Relaxed structures: F-43m SiC(110) on R-3m Bi2Te2S(0001)

5 cells of SiC(110) on 4 of Bi2Te2S(0001), with [001] along [1-210]; the film is strained by −2.1% and −4.1% in the plane and +0.8% along its normal. The learned potential PET-MAD placed the film on the substrate, for up to three pairs of terminations. DFT then relaxed up to 6 Å on each side of the interface, with the rest of the substrate held and the rest of the film rigid, and the same atoms of each slab alone.

The interface (24 Bi, 60 C, 12 S, 60 Si and 24 Te atoms), relaxed in r2SCAN+rVV10:
180
Lattice="4.2592 0 0 0 14.7543 0 0 0 60.48" pbc="T T F"
Te 0.006 0.003 6.684
Te 2.135 3.692 6.684
Te 0.006 7.38 6.684
Te 2.135 11.069 6.684
Bi 2.135 1.235 8.455
Bi 0.005 4.924 8.455
Bi 2.135 8.612 8.455
Bi 0.005 12.301 8.455
S 0.005 2.462 10.198
S 2.134 6.15 10.198
S 0.005 9.839 10.198
S 2.134 13.527 10.198
Bi 0 0 11.922
Bi 2.13 3.689 11.922
Bi 0 7.377 11.922
Bi 2.13 11.066 11.922
Te 2.13 1.229 13.699
Te 0 4.918 13.699
Te 2.13 8.607 13.699
Te 0 12.295 13.699
Te 0 2.459 16.878
Te 2.13 6.148 16.878
Te 0 9.836 16.878
Te 2.13 13.525 16.878
Bi 0 0 18.655
Bi 2.13 3.689 18.655
Bi 0 7.377 18.655
Bi 2.13 11.066 18.655
S 2.13 1.229 20.386
S 0 4.918 20.386
S 2.13 8.607 20.386
S 0 12.295 20.386
Bi 0 2.459 22.116
Bi 2.13 6.148 22.116
Bi 0 9.836 22.116
Bi 2.13 13.525 22.116
Te 0 0 23.893
Te 2.13 3.689 23.893
Te 0 7.377 23.893
Te 2.13 11.066 23.893
Te 2.13 1.229 27.072
Te 0 4.918 27.072
Te 2.13 8.607 27.072
Te 0 12.295 27.072
Bi 0 2.459 28.849
Bi 2.13 6.148 28.849
Bi 0 9.836 28.849
Bi 2.13 13.525 28.849
S 2.137 3.613 30.468
S 4.214 7.362 30.487
S 2.272 11.217 30.626
S 0.037 14.686 30.741
Bi 4.195 4.837 32.143
Bi 3.803 12.565 32.288
Bi 2.185 8.527 32.424
Bi 2.538 0.957 32.613
Te 2.085 6.031 33.925
Te 0.23 2.576 34.203
Te 0.024 9.613 34.247
Te 0.645 13.433 35.33
C 2.227 1.518 36.692
C 2.231 4.503 36.682
C 2.228 7.482 36.693
C 2.217 10.472 36.685
Si 3.178 3.01 36.784
Si 3.181 8.977 36.759
Si 3.224 0.074 36.873
Si 3.212 11.919 36.857
C 2.114 13.379 36.879
Si 3.117 5.996 36.957
Si 1.191 1.546 38.231
C 0.105 3.023 38.226
Si 1.188 4.5 38.214
Si 1.185 7.488 38.212
C 0.1 8.963 38.22
Si 1.184 10.441 38.221
C 0.121 5.991 38.274
C 0.059 11.904 38.339
C 0.066 0.087 38.352
Si 1.117 13.37 38.423
C 2.196 1.573 39.836
Si 3.304 3.04 39.815
C 2.211 4.514 39.815
Si 3.301 5.994 39.84
C 2.209 7.472 39.816
Si 3.302 8.946 39.807
C 2.192 10.414 39.83
Si 3.282 0.109 39.886
Si 3.28 11.876 39.88
C 2.214 13.37 39.898
C 0.082 0.097 41.409
Si 1.169 1.577 41.39
C 0.077 3.046 41.38
Si 1.177 4.516 41.376
C 0.085 5.993 41.388
Si 1.176 7.471 41.376
C 0.074 8.941 41.378
Si 1.168 10.409 41.387
C 0.081 11.889 41.406
Si 1.158 13.369 41.421
Si 3.298 0.091 42.944
C 2.207 1.567 42.944
Si 3.298 3.042 42.944
C 2.207 4.518 42.944
Si 3.298 5.993 42.944
C 2.207 7.468 42.944
Si 3.298 8.944 42.944
C 2.207 10.419 42.944
Si 3.298 11.895 42.944
C 2.207 13.37 42.944
C 0.078 0.091 44.495
Si 1.169 1.567 44.495
C 0.078 3.042 44.495
Si 1.169 4.518 44.495
C 0.078 5.993 44.495
Si 1.169 7.469 44.495
C 0.078 8.944 44.495
Si 1.169 10.419 44.495
C 0.078 11.895 44.495
Si 1.169 13.37 44.495
Si 3.298 0.091 46.046
C 2.207 1.567 46.046
Si 3.298 3.042 46.046
C 2.207 4.518 46.046
Si 3.298 5.993 46.046
C 2.207 7.468 46.046
Si 3.298 8.944 46.046
C 2.207 10.419 46.046
Si 3.298 11.895 46.046
C 2.207 13.37 46.046
C 0.078 0.091 47.597
Si 1.169 1.567 47.597
C 0.078 3.042 47.597
Si 1.169 4.518 47.597
C 0.078 5.993 47.597
Si 1.169 7.469 47.597
C 0.078 8.944 47.597
Si 1.169 10.419 47.597
C 0.078 11.895 47.597
Si 1.169 13.37 47.597
Si 3.301 0.091 49.149
C 2.21 1.566 49.142
Si 3.301 3.041 49.149
C 2.21 4.517 49.142
Si 3.301 5.992 49.149
C 2.21 7.467 49.142
Si 3.301 8.943 49.149
C 2.21 10.418 49.142
Si 3.301 11.894 49.149
C 2.21 13.369 49.142
C 0.073 0.091 50.704
Si 1.165 1.567 50.675
C 0.073 3.042 50.704
Si 1.165 4.518 50.675
C 0.073 5.993 50.704
Si 1.165 7.468 50.675
C 0.073 8.944 50.704
Si 1.165 10.419 50.675
C 0.073 11.895 50.704
Si 1.165 13.37 50.675
C 2.226 1.566 52.244
C 2.226 4.517 52.244
C 2.226 7.468 52.244
C 2.226 10.419 52.244
C 2.226 13.37 52.244
Si 3.301 0.09 52.295
Si 3.301 3.041 52.295
Si 3.301 5.992 52.295
Si 3.301 8.943 52.295
Si 3.301 11.894 52.295
Si 0.95 1.567 53.56
Si 0.95 4.518 53.56
Si 0.95 7.469 53.56
Si 0.95 10.42 53.56
Si 0.95 13.371 53.56
C 0.079 0.09 53.826
C 0.079 3.041 53.826
C 0.079 5.992 53.826
C 0.079 8.943 53.826
C 0.079 11.894 53.826

The strained slab of F-43m SiC(110) alone (60 C and 60 Si atoms), relaxed in r2SCAN+rVV10:
120
Lattice="4.2592 0 0 0 14.7543 0 0 0 30.24" pbc="T T F"
C 2.21 1.562 6.548
C 2.21 4.513 6.548
C 2.21 7.463 6.548
C 2.21 10.414 6.548
C 2.21 13.365 6.548
Si 3.107 0.087 6.81
Si 3.107 3.037 6.81
Si 3.107 5.988 6.81
Si 3.107 8.939 6.81
Si 3.107 11.89 6.81
C 0.108 0.086 8.135
Si 1.183 1.562 8.083
C 0.108 3.037 8.135
Si 1.183 4.513 8.083
C 0.108 5.988 8.135
Si 1.183 7.463 8.084
C 0.108 8.939 8.135
Si 1.183 10.414 8.084
C 0.108 11.889 8.135
Si 1.183 13.365 8.084
Si 3.302 0.086 9.705
C 2.21 1.561 9.683
Si 3.302 3.037 9.705
C 2.211 4.512 9.683
Si 3.302 5.988 9.705
C 2.211 7.463 9.683
Si 3.303 8.939 9.705
C 2.211 10.414 9.683
Si 3.303 11.89 9.705
C 2.21 13.365 9.683
C 0.091 0.086 11.244
Si 1.181 1.562 11.238
C 0.091 3.037 11.243
Si 1.182 4.512 11.237
C 0.092 5.988 11.244
Si 1.182 7.463 11.237
C 0.092 8.939 11.244
Si 1.182 10.414 11.237
C 0.092 11.89 11.244
Si 1.181 13.365 11.238
Si 3.308 0.087 12.793
C 2.217 1.562 12.793
Si 3.308 3.038 12.793
C 2.217 4.513 12.793
Si 3.308 5.989 12.793
C 2.217 7.464 12.793
Si 3.308 8.939 12.793
C 2.217 10.415 12.793
Si 3.308 11.89 12.793
C 2.217 13.366 12.793
C 0.088 0.087 14.344
Si 1.179 1.562 14.344
C 0.088 3.037 14.344
Si 1.179 4.513 14.344
C 0.088 5.988 14.344
Si 1.179 7.464 14.344
C 0.088 8.939 14.344
Si 1.179 10.415 14.344
C 0.088 11.89 14.344
Si 1.179 13.366 14.344
Si 3.308 0.087 15.895
C 2.217 1.562 15.895
Si 3.308 3.038 15.895
C 2.217 4.513 15.895
Si 3.308 5.989 15.895
C 2.217 7.464 15.895
Si 3.308 8.939 15.895
C 2.217 10.415 15.895
Si 3.308 11.89 15.895
C 2.217 13.366 15.895
C 0.088 0.087 17.446
Si 1.179 1.562 17.446
C 0.088 3.037 17.446
Si 1.179 4.513 17.446
C 0.088 5.988 17.446
Si 1.179 7.464 17.446
C 0.088 8.939 17.446
Si 1.179 10.415 17.446
C 0.088 11.89 17.446
Si 1.179 13.366 17.446
Si 3.311 0.086 18.998
C 2.22 1.561 18.991
Si 3.311 3.037 18.998
C 2.22 4.512 18.991
Si 3.311 5.988 18.998
C 2.22 7.463 18.991
Si 3.311 8.938 18.998
C 2.22 10.414 18.991
Si 3.311 11.889 18.998
C 2.22 13.364 18.991
Si 1.175 1.562 20.524
Si 1.175 4.513 20.524
Si 1.175 7.464 20.524
Si 1.175 10.415 20.524
Si 1.175 13.366 20.524
C 0.083 0.087 20.553
C 0.083 3.038 20.553
C 0.083 5.989 20.553
C 0.083 8.939 20.553
C 0.083 11.89 20.553
Si 3.311 0.086 22.144
C 2.236 1.561 22.093
Si 3.311 3.037 22.144
C 2.236 4.512 22.093
Si 3.311 5.987 22.144
C 2.236 7.463 22.093
Si 3.311 8.938 22.144
C 2.236 10.414 22.093
Si 3.311 11.889 22.144
C 2.236 13.365 22.093
Si 0.96 1.563 23.409
Si 0.96 4.513 23.409
Si 0.96 7.464 23.409
Si 0.96 10.415 23.409
Si 0.96 13.366 23.409
C 0.089 0.086 23.675
C 0.089 3.037 23.675
C 0.089 5.987 23.675
C 0.089 8.938 23.675
C 0.089 11.889 23.675
